Relaxed crystal structures

ErCo3B2 (P6/mmm), relaxed in r2SCAN:
{"group": "P6/mmm", "cell": {"a": 4.993, "c": 2.931}, "sites": [["Er", "1a", 0, 0, 0], ["Co", "3g", 0.5, 0, 0.5], ["B", "2c", "1/3", "2/3", 0]]}

Er8Co23PdB16 (Fmmm), relaxed in r2SCAN:
{"group": "Fmmm", "cell": {"a": 10.012, "b": 17.377, "c": 11.801}, "sites": [["Pd", "4a", 0, 0, 0], ["Co", "4b", 0, 0, 0.5], ["Co", "8e", 0.25, 0.25, 0], ["Co", "8i", 0, 0, 0.2476], ["Co", "8f", 0.25, 0.25, 0.25], ["Co", "16o", 0.125, 0.1276, 0], ["Co", "16o", 0.3748, 0.1249, 0], ["Co", "32p", 0.1256, 0.1254, 0.2508], ["Er", "16n", 0.2562, 0, 0.1259], ["Er", "16m", 0, 0.2516, 0.1252], ["B", "16m", 0, 0.09, 0.1291], ["B", "16m", 0, 0.4168, 0.1253], ["B", "32p", 0.2501, 0.1672, 0.125]]}
